Relaxed point defects in BaCu2Te2 (Pnma)

Each is one defect in a periodic cell, named by the atoms that it adds and removes. Nearby atoms may have rearranged, and its site needn't be the most stable one. Unless it was free, the lattice is the bulk crystal's, which may come from another functional.

One Cu vacancy (Ba12Cu23Te24), relaxed in r2SCAN:
59
Lattice="-10.1264 0 0 -10.1264 0 -11.4859 -20.2527 -13.3399 0" pbc="T T T"
Te -32.031 -12.228 -10.977
Te -21.86 -7.782 -11.026
Te -21.86 -3.335 -11.026
Cu -34.651 -12.228 -10.902
Cu -24.521 -7.788 -10.944
Cu -24.521 -3.329 -10.944
Cu -30.87 -10.03 -10.253
Cu -20.743 -1.087 -10.253
Cu -20.789 -5.558 -10.196
Te -25.109 -5.558 -9.557
Ba -27.988 -12.228 -9.499
Te -25.129 -9.997 -9.54
Ba -27.952 -7.785 -9.473
Ba -17.826 -3.332 -9.473
Te -15.003 -1.12 -9.54
Ba -33.023 -12.228 -7.757
Ba -22.884 -7.794 -7.771
Ba -12.757 -3.323 -7.771
Te -30.183 -9.994 -7.702
Te -20.05 -5.558 -7.675
Te -9.93 -1.123 -7.702
Cu -25.861 -10.01 -7.026
Cu -15.737 -5.558 -7.046
Cu -15.735 -1.107 -7.026
Cu -29.673 -12.228 -6.286
Cu -19.469 -7.791 -6.284
Cu -19.469 -3.325 -6.284
Te -26.955 -12.228 -6.217
Te -26.929 -7.782 -6.196
Te -16.802 -3.335 -6.196
Te -23.711 -10.008 -5.264
Te -13.586 -5.558 -5.287
Te -13.584 -1.108 -5.264
Cu -21.031 -10.073 -5.237
Cu -21.041 -5.558 -5.215
Cu -10.905 -1.043 -5.237
Cu -24.803 -12.228 -4.427
Cu -24.771 -7.782 -4.436
Cu -14.644 -3.335 -4.436
Te -30.523 -12.228 -3.819
Te -20.466 -7.789 -3.832
Te -10.34 -3.328 -3.832
Ba -27.755 -10.019 -3.693
Ba -17.622 -5.558 -3.712
Ba -7.502 -1.098 -3.693
Ba -22.623 -10.038 -2.015
Ba -12.542 -5.558 -2.033
Ba -12.497 -1.078 -2.015
Te -25.513 -12.228 -1.893
Te -15.377 -7.783 -1.922
Te -15.377 -3.334 -1.922
Cu -19.673 -7.773 -1.322
Cu -9.546 -3.343 -1.322
Te -18.664 -9.98 -0.468
Cu -16.011 -9.98 -0.508
Te -18.643 -5.558 -0.467
Cu -15.971 -5.558 -0.541
Te -8.537 -1.137 -0.468
Cu -5.885 -1.136 -0.508
